Relaxed surfaces of Ta2Mg4O9 (P-3c1)

Miller indices refer to the conventional cell with roughly a = 5.2 Å, c = 14.0 Å. A slab's termination, or an adsorbate's site, needn't be the most stable one. Unless it was free, the lattice is the bulk crystal's, which may come from another functional.

A (0001) slab (8 Mg, 18 O and 4 Ta atoms), relaxed in r2SCAN:
30
Lattice="5.1556 0 0 -2.5778 4.4649 0 0 0 28.4739" pbc="T T F"
Mg 0 2.977 8.079
O 3.479 0.123 8.403
O 0.945 1.39 8.403
O 3.31 2.952 8.403
Ta 0 0 9.236
Mg 2.578 1.488 9.745
O -0.749 1.307 10.721
O 1.82 3.163 10.721
O -1.071 4.46 10.721
Mg 0 2.977 11.605
Ta 0 0 12.222
O 0.738 1.544 13.051
O -1.61 3.054 13.051
O 0.872 4.332 13.051
Mg 2.578 1.488 13.991
Mg 0 2.977 14.483
O 1.706 0.133 15.423
O 4.188 1.411 15.423
O 1.84 2.921 15.423
Ta 0 0 16.252
Mg 2.578 1.488 16.869
O 3.649 0.005 17.752
O 0.758 1.302 17.752
O 3.327 3.158 17.752
Mg 0 2.977 18.728
Ta 0 0 19.238
O -0.732 1.513 20.071
O 1.633 3.075 20.071
O -0.901 4.342 20.071
Mg 2.578 1.488 20.395

A (10-12) slab (24 Mg, 54 O and 12 Ta atoms), relaxed in r2SCAN:
90
Lattice="5.1556 0 0 0 16.6311 0 0 0 27.3197" pbc="T T F"
O 1.597 5.261 7.539
O 0.981 13.576 7.539
Mg 0.027 6.147 8.258
Mg 2.551 14.463 8.258
O 4.273 4.351 8.561
O 3.461 12.667 8.561
O 3.476 7.007 8.798
O 4.258 15.323 8.798
Ta 2.624 5.146 9.038
Ta 5.11 13.462 9.038
Mg 0.076 2.994 9.588
Mg 2.502 11.31 9.588
O 0.691 1.055 9.791
O 1.887 9.37 9.791
O 1.118 6.479 9.863
O 1.46 14.795 9.863
O 1.883 3.601 9.996
O 0.695 11.917 9.996
Ta 2.611 7.762 10.523
Ta 5.123 16.077 10.523
Mg 2.436 1.716 10.634
Mg 0.142 10.032 10.634
O 3.328 5.78 11.002
O 4.405 14.096 11.002
O 3.43 0.072 11.177
O 4.304 8.388 11.177
O 4.155 2.829 11.262
O 3.579 11.145 11.262
Mg 0.01 6.444 11.552
Mg 2.568 14.759 11.552
Mg 2.56 4.236 11.962
Mg 0.018 12.551 11.962
O 1.641 7.728 12.224
O 0.936 16.044 12.224
O 1.7 2.195 12.425
O 0.878 10.511 12.425
O 0.698 4.769 12.548
O 1.88 13.084 12.548
Ta 5.117 2.792 12.913
Ta 2.616 11.108 12.913
Mg 2.556 0.499 13.253
Mg 0.022 8.814 13.253
O 4.401 6.903 13.563
O 3.332 15.218 13.563
O 3.643 4.083 13.66
O 4.091 12.398 13.66
O 4.401 1.262 13.757
O 3.332 9.578 13.757
Mg 2.556 7.666 14.066
Mg 0.022 15.982 14.066
Ta 5.117 5.373 14.406
Ta 2.616 13.688 14.406
O 0.698 3.396 14.772
O 1.88 11.712 14.772
O 1.7 5.97 14.894
O 0.878 14.285 14.894
O 1.641 0.437 15.096
O 0.936 8.752 15.096
Mg 2.56 3.929 15.358
Mg 0.018 12.245 15.358
Mg 0.01 1.722 15.768
Mg 2.568 10.037 15.768
O 4.155 5.336 16.058
O 3.43 8.093 16.143
O 3.579 13.651 16.058
O 4.304 16.408 16.143
O 3.328 2.385 16.317
O 4.405 10.701 16.317
Mg 2.436 6.449 16.685
Mg 0.142 14.764 16.685
Ta 2.611 0.403 16.797
Ta 5.123 8.719 16.797
O 1.883 4.564 17.323
O 0.695 12.88 17.323
O 1.118 1.686 17.456
O 0.691 7.11 17.529
O 1.46 10.001 17.456
O 1.887 15.426 17.529
Mg 0.076 5.171 17.732
Mg 2.502 13.486 17.732
Ta 2.624 3.019 18.282
Ta 5.11 11.334 18.282
O 3.476 1.158 18.521
O 4.258 9.473 18.521
O 4.273 3.814 18.759
O 3.461 12.129 18.759
Mg 0.027 2.018 19.061
Mg 2.551 10.334 19.061
O 1.597 2.904 19.781
O 0.981 11.22 19.781

A (10-10) slab (24 Mg, 54 O and 12 Ta atoms), relaxed in r2SCAN:
90
Lattice="5.1556 0 0 0 14.0304 0 0 0 26.9256" pbc="T T F"
O 3.552 5.827 7.451
O 1.604 12.842 7.451
O 3.859 1.356 7.568
O 1.297 8.371 7.568
O 1.909 3.483 7.719
O 3.246 10.499 7.719
Mg 0.142 2.732 7.789
Mg 0.009 6.844 7.753
Mg 5.013 9.748 7.789
Mg 5.146 13.859 7.753
O 0.998 1.176 8.843
O 4.158 8.191 8.843
Ta 2.687 5.02 8.856
Ta 2.469 12.035 8.856
Ta 2.711 2.021 8.977
Ta 2.445 9.036 8.977
O 4.154 3.551 9.063
O 0.962 5.839 9.108
O 1.002 10.566 9.063
O 4.193 12.854 9.108
O 1.905 3.464 10.263
O 3.251 10.479 10.263
O 3.577 5.829 10.382
O 1.579 12.844 10.382
Mg 0.044 0.218 10.543
O 3.399 1.184 10.538
Mg 0.1 4.382 10.517
Mg 5.111 7.233 10.543
O 1.756 8.199 10.538
Mg 5.056 11.398 10.517
O 0.76 5.82 11.916
Mg 2.579 6.757 11.948
O 4.396 12.836 11.916
Mg 2.577 13.772 11.948
O 1.01 1.183 12.044
Mg 2.613 2.678 11.96
O 4.145 8.198 12.044
Mg 2.542 9.693 11.96
O 4.456 3.505 12.176
O 0.7 10.52 12.176
O 3.473 1.185 13.332
O 1.683 8.2 13.332
Ta 0.022 2.006 13.446
Ta 5.133 9.021 13.446
O 1.527 3.508 13.463
Ta 0.022 5.009 13.48
O 3.629 10.523 13.463
Ta 5.133 12.024 13.48
O 3.473 5.83 13.593
O 1.683 12.845 13.593
O 4.456 3.51 14.75
O 0.7 10.526 14.75
O 1.01 5.832 14.881
O 4.145 12.848 14.881
Mg 2.579 0.259 14.978
O 0.76 1.195 15.01
Mg 2.613 4.338 14.966
Mg 2.577 7.274 14.978
O 4.396 8.21 15.01
Mg 2.542 11.353 14.966
Mg 0.1 2.633 16.408
O 3.399 5.831 16.387
Mg 0.044 6.797 16.383
Mg 5.056 9.648 16.408
O 1.756 12.847 16.387
Mg 5.111 13.812 16.383
O 3.577 1.186 16.543
O 1.579 8.201 16.543
O 1.905 3.551 16.663
O 3.251 10.566 16.663
O 0.962 1.176 17.818
O 4.193 8.191 17.818
O 4.154 3.464 17.863
Ta 2.711 4.994 17.949
O 1.002 10.479 17.863
Ta 2.445 12.01 17.949
Ta 2.687 1.995 18.069
O 0.998 5.839 18.083
Ta 2.469 9.011 18.069
O 4.158 12.855 18.083
Mg 0.142 4.283 19.137
Mg 5.013 11.298 19.137
Mg 0.009 0.171 19.172
O 1.909 3.532 19.207
Mg 5.146 7.186 19.172
O 3.246 10.547 19.207
O 3.859 5.659 19.358
O 1.297 12.674 19.358
O 3.552 1.189 19.474
O 1.604 8.204 19.474

A (10-11) slab (24 Mg, 54 O and 12 Ta atoms), relaxed in r2SCAN:
90
Lattice="5.1556 0 0 2.5778 14.7237 0 0 0 29.649" pbc="T T F"
O 3.57 0.157 7.596
Mg 5.13 1.207 8.072
O 1.689 2.164 8.366
O 3.458 4.534 8.729
O 3.468 14.254 8.791
Ta 2.527 0.44 9.065
Mg 5.094 5.418 9.274
O 4.058 1.874 9.576
O 1.265 6.972 9.556
Ta 2.607 3.33 9.83
Mg 2.481 13.278 10.138
Mg 4.998 8.239 10.16
O 0.907 4.124 10.338
O 3.246 9.012 10.317
O 5.839 13.944 10.412
O 4.125 6.464 10.702
O 1.819 1.534 10.811
O 6.975 11.474 10.794
Ta 2.415 7.234 11.066
Mg 5.175 2.323 11.199
O 3.535 3.725 11.518
Mg 5.265 12.338 11.478
O 6.174 8.73 11.582
O 3.554 13.523 11.811
Ta 2.558 10.133 11.902
Mg 5.098 5.031 12.052
Mg 2.596 0.355 12.154
O 1.743 6.009 12.349
O 4.267 10.843 12.344
O 4.45 1.005 12.605
O 3.266 8.271 12.747
O 0.734 3.308 13.027
O 6.028 13.214 13.101
Mg 5.103 9.066 13.247
Mg 2.574 4.169 13.283
Ta 2.609 13.944 13.411
O 6.762 10.492 13.557
O 1.514 0.622 13.846
O 4.146 5.525 13.785
Mg 2.553 6.981 14.119
Ta 5.17 2.08 14.277
Mg 5.178 11.803 14.318
O 3.456 2.801 14.621
O 5.86 7.709 14.566
O 3.344 12.662 14.622
O 1.699 5.153 15.028
O 4.39 10.015 15.027
O 4.452 0.245 15.083
Mg 2.556 10.874 15.331
Ta 5.142 5.874 15.372
Mg 2.602 0.973 15.53
O 3.642 7.331 15.803
O 1.01 2.429 15.864
O 6.128 12.186 16.092
Ta 5.125 8.733 16.238
Mg 2.582 3.785 16.366
Mg 2.631 13.612 16.402
O 1.705 9.464 16.548
O 4.421 4.646 16.622
O 4.468 14.407 16.902
O 5.861 6.949 17.044
O 3.412 1.945 17.3
O 3.467 11.835 17.305
Mg 2.56 7.599 17.495
Mg 5.214 2.923 17.597
Ta 5.176 12.545 17.747
O 4.18 9.154 17.838
O 1.621 4.229 18.131
O 6.715 13.947 18.067
Mg 2.468 10.34 18.171
Mg 5.136 5.631 18.45
Ta 2.741 0.72 18.583
O 3.337 6.42 18.838
O 1.03 1.49 18.947
O 5.914 11.203 18.855
O 1.894 8.733 19.237
O 4.248 3.83 19.311
O 4.487 13.666 19.332
Mg 5.253 9.399 19.511
Mg 2.736 14.438 19.489
Ta 2.549 4.624 19.819
O 3.89 0.982 20.093
O 1.098 6.08 20.073
Mg 5.217 2.535 20.376
Ta 2.629 7.513 20.584
O 1.697 3.42 20.92
O 4.266 8.423 20.858
O 3.466 5.79 21.283
Mg 5.181 6.746 21.577
O 1.585 7.797 22.054
